Relaxed structures from a DFT study of Al at the Σ9 (221)[1-10] symmetric tilt grain boundary in bcc Mo

They can include metastable forms and reference structures, such as a clean host or a free molecule. Learned potentials proposed many of the starting structures, and made any amorphous part.

A periodic cell (AlMo143), relaxed in r2SCAN with the first 21 atoms held:
144
Lattice="6.6838 6.6838 0 -6.6838 6.6838 0 0 0 25.7116" pbc="T T T"
Mo -2.228 5.874 0.525
Mo 2.228 5.874 0.525
Mo 0 12.558 0.525
Mo 0 4.36 0.55
Mo -2.228 11.044 0.55
Mo 2.228 11.044 0.55
Mo -2.228 2.847 0.97
Mo 2.228 2.847 0.97
Mo 0 9.531 0.97
Mo 0 1.44 1.784
Mo -2.228 8.124 1.784
Mo 2.228 8.124 1.784
Mo -2.228 5.255 23.908
Mo 2.228 5.255 23.908
Mo 0 11.939 23.908
Mo -4.456 6.87 24.622
Mo 0 6.87 24.622
Mo 4.456 6.87 24.622
Mo 0 1.664 24.924
Mo -2.228 8.348 24.924
Mo 2.228 8.348 24.924
Mo -4.455 6.612 2.278
Mo 0 6.612 2.277
Mo 4.456 6.612 2.276
Mo -2.228 5.048 2.837
Mo 2.228 5.048 2.838
Mo -0.001 11.732 2.837
Mo 0 3.6 3.25
Mo -2.228 10.284 3.249
Mo 2.228 10.284 3.249
Mo -4.456 8.803 3.804
Mo -0.001 8.803 3.805
Mo 4.457 8.802 3.805
Mo 0 0.649 4.365
Mo -2.229 7.333 4.366
Mo 2.227 7.333 4.365
Mo -4.456 5.831 4.873
Mo -0.001 5.83 4.876
Mo 4.456 5.831 4.876
Mo -2.229 4.339 5.391
Mo 2.228 4.34 5.39
Mo -0.001 11.024 5.391
Mo 0.001 2.855 5.919
Mo -2.23 9.539 5.919
Mo 2.228 9.539 5.916
Mo -4.457 8.056 6.442
Mo -0.002 8.056 6.439
Mo 4.456 8.056 6.438
Mo -2.229 6.565 6.977
Mo 2.228 6.563 6.974
Mo 0.001 13.248 6.976
Mo -4.455 5.081 7.505
Mo 0.002 5.081 7.499
Mo 4.455 5.082 7.499
Mo -2.225 3.588 8.01
Mo 2.228 3.591 8.017
Mo -0.004 10.272 8.009
Mo 0.001 2.112 8.535
Mo -2.23 8.797 8.535
Mo 2.228 8.797 8.524
Mo -4.456 7.304 9.076
Mo -0.002 7.3 9.074
Mo 4.459 7.3 9.075
Mo -2.225 5.819 9.591
Mo 2.228 5.827 9.596
Mo -0.004 12.502 9.591
Mo 2.228 11.029 10.12
Mo -0.002 4.348 10.159
Mo -2.227 11.032 10.159
Mo -2.232 2.857 10.63
Mo 2.227 2.863 10.644
Mo 0.003 9.541 10.63
Mo 2.228 8.113 11.045
Mo -0.002 1.44 11.055
Mo -2.224 8.123 11.054
Mo -4.455 6.496 11.735
Mo -0.007 6.501 11.754
Mo 4.463 6.501 11.755
Mo -2.236 5.011 12.08
Mo 2.228 5.036 12.076
Mo 0.007 11.695 12.078
Mo 0.015 0.8 13.376
Mo -2.188 2.292 13.401
Mo 2.228 2.316 13.41
Mo -2.242 7.482 13.377
Mo 2.228 7.536 13.385
Mo -0.042 8.975 13.399
Al 2.227 10.544 13.698
Mo 0.017 3.825 13.847
Mo -2.247 10.509 13.849
Mo 2.227 5.239 14.635
Mo -2.205 5.235 14.668
Mo -0.025 11.92 14.666
Mo -4.457 6.719 15.135
Mo -0.003 6.747 15.131
Mo 4.458 6.747 15.13
Mo 0.01 1.626 15.693
Mo -2.239 8.31 15.693
Mo 2.227 8.319 15.707
Mo -2.237 3.073 16.114
Mo 2.227 3.071 16.116
Mo 0.008 9.757 16.114
Mo -4.457 4.559 16.669
Mo 0.01 4.557 16.665
Mo 4.446 4.557 16.665
Mo -2.22 6.024 17.229
Mo 2.226 6.035 17.209
Mo -0.011 12.708 17.228
Mo -4.457 7.53 17.732
Mo -0.007 7.529 17.734
Mo 4.461 7.529 17.734
Mo -0.005 2.337 18.246
Mo -2.227 9.021 18.246
Mo 2.227 9.018 18.259
Mo -2.224 3.821 18.78
Mo 2.227 3.819 18.783
Mo -0.005 10.505 18.78
Mo -4.457 5.304 19.292
Mo 0.005 5.306 19.298
Mo 4.448 5.306 19.297
Mo 0 0.113 19.834
Mo -2.23 6.797 19.834
Mo 2.227 6.798 19.834
Mo -4.456 8.28 20.354
Mo -0.002 8.28 20.358
Mo 4.457 8.28 20.358
Mo -0.002 3.09 20.874
Mo -2.227 9.774 20.874
Mo 2.227 9.776 20.873
Mo -2.23 4.568 21.386
Mo 2.227 4.565 21.391
Mo 0 11.252 21.387
Mo -4.457 6.067 21.94
Mo -0.001 6.067 21.938
Mo 4.455 6.067 21.938
Mo -0.001 0.86 22.448
Mo -2.23 7.545 22.447
Mo 2.227 7.543 22.447
Mo -2.23 2.341 23.013
Mo 2.227 2.342 23.014
Mo 0 9.025 23.014
Mo -0.003 3.826 23.495
Mo -2.228 10.511 23.495
Mo 2.228 10.511 23.494

A slab (AlMo143), relaxed in r2SCAN with the first 21 atoms held:
144
Lattice="6.6838 6.6838 0 -6.6838 6.6838 0 0 0 37.46" pbc="T T F"
Mo -2.228 5.254 17.166
Mo 2.228 5.254 17.166
Mo 0 11.938 17.166
Mo -4.456 6.879 17.912
Mo 0 6.879 17.912
Mo 4.456 6.879 17.912
Mo 0 1.674 18.195
Mo -2.228 8.359 18.195
Mo 2.228 8.358 18.195
Mo 0 4.345 19.529
Mo -2.228 5.859 19.489
Mo 2.228 5.86 19.489
Mo -2.228 11.029 19.529
Mo 2.228 11.029 19.529
Mo 0 12.543 19.489
Mo -2.228 2.831 19.951
Mo 2.228 2.831 19.951
Mo 0 9.515 19.951
Mo 0 1.417 20.765
Mo -2.228 8.102 20.765
Mo 2.228 8.101 20.765
Al 2.228 7.635 6.419
Mo 0.019 0.917 6.506
Mo -2.248 7.601 6.506
Mo 2.227 2.328 6.97
Mo -2.136 2.385 6.963
Mo -0.093 9.069 6.963
Mo -0.006 3.882 7.421
Mo 2.228 10.467 7.394
Mo -2.223 10.566 7.421
Mo -2.227 5.33 7.859
Mo 2.228 5.289 7.878
Mo -0.002 12.014 7.859
Mo -4.456 6.758 8.313
Mo 0.048 6.806 8.261
Mo 4.407 6.806 8.261
Mo 0.004 1.582 8.883
Mo -2.233 8.266 8.883
Mo 2.228 8.304 8.952
Mo -2.215 3.069 9.409
Mo 2.228 3.053 9.42
Mo -0.014 9.753 9.409
Mo -4.456 4.563 9.912
Mo -0.011 4.555 9.919
Mo 4.466 4.556 9.919
Mo -2.217 6.044 10.443
Mo -0.012 12.728 10.443
Mo 2.227 6.043 10.456
Mo -4.456 7.529 10.985
Mo -0.007 7.531 10.976
Mo 4.462 7.531 10.976
Mo 0.002 2.343 11.54
Mo -2.231 9.027 11.54
Mo 2.228 9.026 11.512
Mo 2.228 3.836 12.046
Mo -2.232 3.828 12.055
Mo 0.003 10.512 12.055
Mo -4.456 5.313 12.55
Mo 0 5.324 12.564
Mo 4.455 5.324 12.564
Mo -0.002 0.121 13.103
Mo -2.227 6.805 13.103
Mo 2.228 6.805 13.094
Mo -4.456 8.279 13.63
Mo 0.004 8.285 13.62
Mo 4.451 8.285 13.62
Mo 0 3.093 14.132
Mo -2.229 9.777 14.132
Mo 2.228 9.778 14.145
Mo -2.23 4.567 14.645
Mo 2.228 4.565 14.647
Mo 0.001 11.251 14.645
Mo -4.456 6.064 15.198
Mo 0.002 6.061 15.2
Mo 4.453 6.061 15.2
Mo -0.003 0.857 15.71
Mo -2.225 7.541 15.71
Mo 2.228 7.543 15.711
Mo -2.225 2.338 16.277
Mo 2.228 2.339 16.269
Mo -0.003 9.022 16.277
Mo 0 3.827 16.748
Mo -2.228 10.511 16.748
Mo 2.228 10.512 16.747
Mo -4.456 6.592 21.269
Mo 0 6.591 21.269
Mo 4.455 6.591 21.269
Mo -2.229 5.027 21.813
Mo 2.227 5.026 21.813
Mo -0.001 11.711 21.813
Mo -0.001 3.575 22.23
Mo -2.229 10.259 22.231
Mo 2.227 10.259 22.23
Mo -4.457 8.78 22.796
Mo -0.001 8.78 22.795
Mo 4.455 8.78 22.795
Mo -0.001 0.631 23.349
Mo -2.229 7.315 23.349
Mo 2.227 7.315 23.349
Mo -4.457 5.813 23.847
Mo -0.001 5.813 23.847
Mo 4.455 5.813 23.847
Mo -2.229 4.328 24.363
Mo 2.227 4.328 24.363
Mo -0.001 11.012 24.363
Mo -0.001 2.851 24.899
Mo -2.229 9.535 24.899
Mo 2.227 9.535 24.899
Mo -4.457 8.045 25.413
Mo -0.001 8.045 25.413
Mo 4.455 8.045 25.413
Mo -2.229 6.553 25.931
Mo 2.226 6.553 25.931
Mo -0.002 13.236 25.931
Mo -4.457 5.064 26.486
Mo -0.002 5.064 26.486
Mo 4.454 5.064 26.486
Mo -2.23 3.574 27.018
Mo 2.226 3.574 27.018
Mo -0.002 10.258 27.018
Mo -0.002 2.085 27.55
Mo -2.23 8.769 27.55
Mo 2.226 8.769 27.55
Mo -4.458 7.275 28.06
Mo -0.002 7.275 28.06
Mo 4.454 7.275 28.06
Mo -2.23 5.799 28.596
Mo 2.226 5.799 28.596
Mo -0.002 12.483 28.596
Mo -0.002 4.318 29.167
Mo -2.23 11.001 29.167
Mo 2.226 11.002 29.167
Mo -2.23 2.86 29.606
Mo 2.226 2.86 29.606
Mo -0.002 9.544 29.606
Mo -0.002 1.393 30.041
Mo -2.23 8.077 30.041
Mo 2.226 8.077 30.041
Mo -4.458 6.566 30.512
Mo -0.002 6.566 30.512
Mo 4.454 6.566 30.512
Mo -2.23 5.139 30.968
Mo 2.226 5.139 30.968
Mo -0.002 11.823 30.968

A slab (AlMo143), relaxed in r2SCAN with the first 21 atoms held:
144
Lattice="6.6838 6.6838 0 -6.6838 6.6838 0 0 0 37.46" pbc="T T F"
Mo -2.228 5.254 17.166
Mo 2.228 5.254 17.166
Mo 0 11.938 17.166
Mo -4.456 6.879 17.912
Mo 0 6.879 17.912
Mo 4.456 6.879 17.912
Mo 0 1.674 18.195
Mo -2.228 8.359 18.195
Mo 2.228 8.358 18.195
Mo 0 4.345 19.529
Mo -2.228 5.859 19.489
Mo 2.228 5.86 19.489
Mo -2.228 11.029 19.529
Mo 2.228 11.029 19.529
Mo 0 12.543 19.489
Mo -2.228 2.831 19.951
Mo 2.228 2.831 19.951
Mo 0 9.515 19.951
Mo 0 1.417 20.765
Mo -2.228 8.102 20.765
Mo 2.228 8.101 20.765
Mo 0 0.928 6.495
Mo -2.228 7.612 6.495
Mo 2.228 7.612 6.495
Mo -2.228 2.349 6.953
Mo 2.228 2.349 6.952
Mo 0 9.033 6.953
Mo 0 3.864 7.425
Mo -2.228 10.548 7.425
Mo 2.228 10.548 7.425
Mo -2.228 5.33 7.859
Mo 2.228 5.33 7.859
Mo 0 12.014 7.859
Mo -4.456 6.791 8.3
Mo 0 6.791 8.3
Mo 4.456 6.791 8.3
Mo 0 1.587 8.87
Mo -2.228 8.271 8.87
Mo 2.228 8.271 8.87
Mo -2.228 3.065 9.407
Mo 2.228 3.065 9.407
Mo 0 9.749 9.407
Mo -4.456 4.556 9.912
Mo 0 4.556 9.912
Mo 4.456 4.556 9.912
Mo -2.228 6.049 10.451
Mo 2.228 6.049 10.451
Mo 0 12.733 10.451
Mo -4.456 7.538 10.979
Mo 0 7.538 10.978
Mo 4.456 7.538 10.978
Mo 0 2.344 11.539
Mo -2.228 9.028 11.539
Mo 2.228 9.028 11.539
Mo -2.228 3.833 12.052
Mo 2.228 3.832 12.051
Mo 0 10.516 12.052
Mo -4.456 5.325 12.561
Mo 0 5.325 12.561
Mo 4.456 5.325 12.561
Mo 0 0.122 13.1
Mo -2.228 6.806 13.1
Mo 2.228 6.806 13.1
Mo -4.456 8.284 13.628
Mo 0 8.284 13.628
Mo 4.456 8.284 13.628
Mo 0 3.093 14.13
Mo -2.228 9.777 14.13
Mo 2.228 9.777 14.13
Mo -2.228 4.567 14.646
Mo 2.228 4.567 14.646
Mo 0 11.251 14.646
Mo -4.456 6.059 15.197
Mo 0 6.059 15.197
Mo 4.456 6.059 15.197
Mo 0 0.857 15.712
Mo -2.228 7.541 15.712
Mo 2.228 7.541 15.713
Mo -2.228 2.338 16.265
Mo 2.228 2.338 16.267
Mo 0 9.022 16.265
Mo 0 3.828 16.75
Mo -2.228 10.512 16.75
Mo 2.228 10.511 16.751
Mo -4.456 6.588 21.271
Mo -0.001 6.592 21.272
Mo 4.457 6.592 21.272
Mo -2.231 5.024 21.811
Mo 2.228 5.028 21.809
Mo 0.003 11.708 21.811
Mo -0.001 3.576 22.233
Mo -2.227 10.26 22.233
Mo 2.228 10.258 22.233
Mo -4.456 8.783 22.782
Mo 0 8.779 22.795
Mo 4.456 8.779 22.795
Mo 0.001 0.631 23.356
Mo -2.229 7.315 23.356
Mo 2.228 7.314 23.351
Mo 0 5.809 23.843
Mo 4.456 5.809 23.843
Mo -4.456 5.813 23.851
Mo -2.228 4.324 24.364
Mo 2.228 4.325 24.366
Mo 0 11.008 24.364
Mo 0.002 2.846 24.899
Mo -2.23 9.53 24.899
Mo 2.228 9.533 24.905
Mo -4.456 8.041 25.421
Mo 0.006 8.044 25.418
Mo 4.449 8.044 25.418
Mo -2.219 6.547 25.926
Mo 2.228 6.543 25.928
Mo -0.009 13.231 25.926
Mo -4.456 5.061 26.475
Mo -0.01 5.061 26.495
Mo 4.465 5.061 26.495
Mo -2.229 3.569 27.019
Mo 2.228 3.573 27.016
Mo 0 10.253 27.019
Mo -0.012 2.08 27.544
Mo -2.217 8.764 27.544
Mo 2.228 8.768 27.554
Mo -4.456 7.3 27.978
Mo 0.008 7.266 28.06
Mo 4.447 7.266 28.06
Mo -2.276 5.81 28.619
Mo 2.228 5.78 28.592
Mo 0.048 12.494 28.619
Mo -0.003 4.299 29.165
Mo -2.225 10.983 29.165
Mo 2.228 10.979 29.171
Mo 2.228 2.806 29.593
Mo -2.237 2.853 29.614
Mo 0.008 9.537 29.614
Mo -0.032 1.38 30.02
Mo -2.196 8.064 30.02
Mo 2.228 8.07 30.062
Mo 0.015 6.535 30.514
Mo 4.441 6.535 30.514
Al -4.456 6.632 30.623
Mo -2.145 5.117 30.96
Mo 2.228 5.119 30.961
Mo -0.083 11.801 30.96

A slab (AlMo143), relaxed in r2SCAN with the first 21 atoms held:
144
Lattice="6.6838 6.6838 0 -6.6838 6.6838 0 0 0 37.46" pbc="T T F"
Mo -2.228 5.254 17.166
Mo 2.228 5.254 17.166
Mo 0 11.938 17.166
Mo -4.456 6.879 17.912
Mo 0 6.879 17.912
Mo 4.456 6.879 17.912
Mo 0 1.674 18.195
Mo -2.228 8.359 18.195
Mo 2.228 8.358 18.195
Mo 0 4.345 19.529
Mo -2.228 5.859 19.489
Mo 2.228 5.86 19.489
Mo -2.228 11.029 19.529
Mo 2.228 11.029 19.529
Mo 0 12.543 19.489
Mo -2.228 2.831 19.951
Mo 2.228 2.831 19.951
Mo 0 9.515 19.951
Mo 0 1.417 20.765
Mo -2.228 8.102 20.765
Mo 2.228 8.101 20.765
Mo 0 0.929 6.494
Mo -2.228 7.613 6.494
Mo 2.228 7.612 6.494
Mo -2.228 2.349 6.952
Mo 2.228 2.35 6.952
Mo 0 9.033 6.952
Mo 0 3.864 7.424
Mo -2.228 10.548 7.424
Mo 2.228 10.548 7.424
Mo -2.228 5.33 7.859
Mo 2.228 5.33 7.858
Mo 0 12.014 7.859
Mo -4.456 6.791 8.299
Mo 0 6.791 8.299
Mo 4.456 6.791 8.299
Mo 0 1.588 8.868
Mo -2.228 8.272 8.868
Mo 2.228 8.271 8.868
Mo -2.228 3.065 9.406
Mo 2.228 3.065 9.406
Mo 0 9.749 9.406
Mo -4.456 4.556 9.911
Mo 0 4.556 9.911
Mo 4.456 4.556 9.911
Mo -2.228 6.049 10.45
Mo 2.228 6.049 10.45
Mo 0 12.733 10.45
Mo -4.456 7.539 10.977
Mo 0 7.539 10.977
Mo 4.456 7.539 10.977
Mo 0 2.344 11.538
Mo -2.228 9.028 11.538
Mo 2.228 9.028 11.538
Mo -2.228 3.833 12.051
Mo 2.228 3.833 12.051
Mo 0 10.517 12.051
Mo -4.456 5.326 12.559
Mo 0 5.326 12.559
Mo 4.456 5.326 12.559
Mo 0 0.123 13.098
Mo -2.228 6.807 13.098
Mo 2.228 6.807 13.099
Mo -4.456 8.284 13.627
Mo 0 8.284 13.627
Mo 4.456 8.284 13.627
Mo 0 3.094 14.129
Mo -2.228 9.778 14.129
Mo 2.228 9.778 14.129
Mo -2.228 4.568 14.644
Mo 2.228 4.568 14.645
Mo 0 11.251 14.644
Mo -4.456 6.059 15.197
Mo 0 6.059 15.197
Mo 4.456 6.059 15.197
Mo 0 0.858 15.712
Mo -2.228 7.542 15.712
Mo 2.228 7.542 15.712
Mo -2.228 2.338 16.264
Mo 2.228 2.338 16.264
Mo 0 9.022 16.264
Mo 0 3.827 16.748
Mo -2.228 10.511 16.748
Mo 2.228 10.512 16.747
Mo -4.456 6.596 21.264
Mo 0 6.594 21.264
Mo 4.456 6.593 21.264
Mo -2.229 5.029 21.815
Mo 2.228 5.027 21.814
Mo 0.001 11.712 21.815
Mo 0.002 3.577 22.23
Mo -2.23 10.261 22.23
Mo 2.228 10.263 22.221
Mo -4.456 8.779 22.795
Mo 0.002 8.782 22.799
Mo 4.454 8.782 22.799
Mo -0.002 0.63 23.346
Mo -2.226 7.314 23.346
Mo 2.228 7.317 23.349
Mo -0.003 5.811 23.846
Mo 4.458 5.811 23.846
Mo -4.456 5.809 23.851
Mo -2.23 4.325 24.361
Mo 2.228 4.33 24.367
Mo 0.002 11.009 24.361
Mo 0.007 2.848 24.901
Mo -2.236 9.532 24.901
Mo 2.228 9.53 24.912
Mo -4.456 8.037 25.407
Mo -0.006 8.043 25.411
Mo 4.461 8.043 25.411
Mo -2.221 6.552 25.941
Mo 2.228 6.55 25.918
Mo -0.007 13.236 25.941
Mo -4.456 5.063 26.481
Mo -0.004 5.065 26.486
Mo 4.459 5.065 26.486
Mo -2.217 3.568 27.017
Mo 2.228 3.574 27.024
Mo -0.012 10.252 27.017
Mo 0.013 2.085 27.548
Mo -2.242 8.768 27.548
Mo 2.228 8.776 27.502
Mo -4.456 7.266 28.052
Mo 0.021 7.287 28.073
Mo 4.435 7.287 28.073
Mo -2.246 5.789 28.591
Mo 2.228 5.82 28.572
Mo 0.017 12.473 28.591
Mo 2.228 10.932 29.137
Mo 0.007 4.32 29.164
Mo -2.236 11.004 29.164
Mo -2.173 2.867 29.601
Mo 2.228 2.858 29.622
Mo -0.056 9.55 29.601
Mo 0.026 1.392 30.043
Mo -2.254 8.076 30.043
Al 2.228 8.109 30.212
Mo -4.456 6.547 30.513
Mo -0.055 6.555 30.491
Mo 4.51 6.555 30.491
Mo 2.228 5.293 30.939
Mo -2.264 5.12 30.968
Mo 0.035 11.804 30.968
